Relaxed structures: P63/mmc V2AlC(0001) on F-43m BN(110)

5 cells of V2AlC(0001) on 4 of BN(110), with [1-100] along [1-10]; the film is strained by +2.4% and +0.3% in the plane and −0.8% along its normal. The learned potential PET-MAD placed the film on the substrate, for up to three pairs of terminations. DFT then relaxed up to 6 Å on each side of the interface, with the rest of the substrate held and the rest of the film rigid, and the same atoms of each slab alone.

The interface (10 Al, 44 B, 10 C, 44 N and 20 V atoms), relaxed in r2SCAN+rVV10:
128
Lattice="-5.1061 0 0 -2.5531 -7.2211 0 0 0 40.32" pbc="T T F"
N -6.383 -4.457 7.436
N -3.83 -4.457 7.436
N -3.83 -0.846 7.436
N -1.277 -0.846 7.436
B -5.107 -3.8 7.655
B -2.554 -3.8 7.655
B -5.107 -0.19 7.655
B -2.554 -0.19 7.655
N -5.106 -6.298 8.676
N -2.553 -6.298 8.676
B -6.383 -5.42 8.659
B -3.83 -5.42 8.659
N -5.106 -2.687 8.676
N -2.553 -2.687 8.676
B -3.83 -1.809 8.659
B -1.277 -1.809 8.659
N -6.383 -4.515 9.983
N -3.83 -4.515 9.983
B -5.106 -3.614 10
B -2.553 -3.614 10
N -3.83 -0.904 9.983
N -1.277 -0.904 9.983
B -5.106 -0.004 10
B -2.553 -0.004 10
N -5.106 -6.319 11.252
N -2.553 -6.319 11.252
B -6.383 -5.416 11.252
B -3.83 -5.416 11.252
N -5.106 -2.708 11.252
N -2.553 -2.708 11.252
B -3.83 -1.805 11.252
B -1.276 -1.805 11.252
N -6.383 -4.513 12.528
N -3.83 -4.513 12.528
B -5.106 -3.611 12.528
B -2.553 -3.611 12.528
N -3.83 -0.903 12.528
N -1.277 -0.903 12.528
B -2.553 0 12.528
B 0 0 12.528
N -5.106 -6.319 13.805
N -2.553 -6.319 13.805
B -6.383 -5.416 13.805
B -3.83 -5.416 13.805
N -5.106 -2.708 13.805
N -2.553 -2.708 13.805
B -3.83 -1.805 13.805
B -1.276 -1.805 13.805
N -6.383 -4.513 15.081
N -3.83 -4.513 15.081
B -5.106 -3.611 15.081
B -2.553 -3.611 15.081
N -3.83 -0.903 15.081
N -1.277 -0.903 15.081
B -2.553 0 15.081
B 0 0 15.081
N -5.106 -6.319 16.358
N -2.553 -6.319 16.358
B -6.383 -5.416 16.358
B -3.83 -5.416 16.358
N -5.106 -2.708 16.358
N -2.553 -2.708 16.358
B -3.83 -1.805 16.358
B -1.276 -1.805 16.358
N -6.381 -4.505 17.643
N -3.829 -4.513 17.622
B -5.102 -3.611 17.634
B -2.555 -3.611 17.631
N -3.829 -0.902 17.64
N -1.275 -0.907 17.627
B -5.105 -0.003 17.627
B -2.551 -0.004 17.627
N -5.11 -6.306 18.907
N -2.549 -6.307 18.906
B -6.385 -5.417 18.927
B -3.828 -5.433 18.898
N -5.098 -2.697 18.929
N -2.557 -2.695 18.919
B -3.827 -1.807 18.92
B -1.274 -1.825 18.922
N -3.827 -4.53 20.102
B -5.07 -3.681 20.149
B -2.586 -3.67 20.132
N -1.275 -0.87 20.102
B -2.522 -0.057 20.095
B -0.023 -0.059 20.099
N -6.387 -4.496 20.204
N -3.825 -0.852 20.225
V -6.416 -6.534 21.893
V -1.298 -3.594 22.039
V -3.844 -2.115 22.001
V -3.838 -4.995 22.061
V -1.269 -0.625 22.066
C -5.524 -5.034 23.082
C -5.534 -2.113 23.091
C -2.984 -0.67 23.098
C -2.997 -6.434 23.152
C -3.018 -3.563 23.156
V -4.724 -6.45 24.238
V -2.123 -5.013 24.206
V -4.705 -3.545 24.234
V -2.143 -2.124 24.203
V -4.682 -0.66 24.216
Al -6.38 -6.45 26.363
Al -3.827 -5.006 26.363
Al -1.274 -3.562 26.363
Al -3.827 -2.118 26.363
Al -1.274 -0.673 26.363
V -4.687 -6.448 28.5
V -2.134 -5.004 28.5
V -4.687 -3.56 28.5
V -2.134 -2.115 28.5
V -4.687 -0.671 28.5
C -2.987 -6.447 29.615
C -5.54 -5.003 29.615
C -2.987 -3.559 29.615
C -5.54 -2.115 29.615
C -2.987 -0.67 29.615
V -6.393 -6.449 30.723
V -3.84 -5.004 30.723
V -1.287 -3.56 30.723
V -3.84 -2.116 30.723
V -1.287 -0.672 30.723
Al -4.692 -6.446 32.916
Al -2.139 -5.002 32.916
Al -4.692 -3.557 32.916
Al -2.139 -2.113 32.916
Al -4.692 -0.669 32.916

The strained slab of P63/mmc V2AlC(0001) alone (10 Al, 10 C and 20 V atoms), relaxed in r2SCAN+rVV10:
40
Lattice="-5.1061 0 0 -2.5531 -7.2211 0 0 0 24" pbc="T T F"
V -6.4 -6.336 6.561
V -3.847 -4.892 6.561
V -1.294 -3.448 6.561
V -3.847 -2.003 6.561
V -1.294 -0.559 6.561
C -2.989 -6.335 7.58
C -5.542 -4.89 7.58
C -2.989 -3.446 7.58
C -5.542 -2.002 7.58
C -2.989 -0.558 7.58
V -4.691 -6.332 8.719
V -2.138 -4.888 8.719
V -4.691 -3.444 8.719
V -2.138 -1.999 8.719
V -4.691 -0.555 8.719
Al -6.376 -6.337 10.873
Al -3.823 -4.892 10.873
Al -1.27 -3.448 10.873
Al -3.823 -2.004 10.873
Al -1.27 -0.56 10.873
V -4.684 -6.334 13.009
V -2.131 -4.89 13.009
V -4.684 -3.446 13.009
V -2.131 -2.002 13.009
V -4.684 -0.558 13.009
C -2.983 -6.334 14.124
C -5.536 -4.889 14.124
C -2.983 -3.445 14.124
C -5.536 -2.001 14.124
C -2.983 -0.557 14.124
V -6.389 -6.335 15.232
V -3.836 -4.89 15.232
V -1.283 -3.446 15.232
V -3.836 -2.002 15.232
V -1.283 -0.558 15.232
Al -4.688 -6.332 17.426
Al -2.135 -4.888 17.426
Al -4.688 -3.444 17.426
Al -2.135 -1.999 17.426
Al -4.688 -0.555 17.426
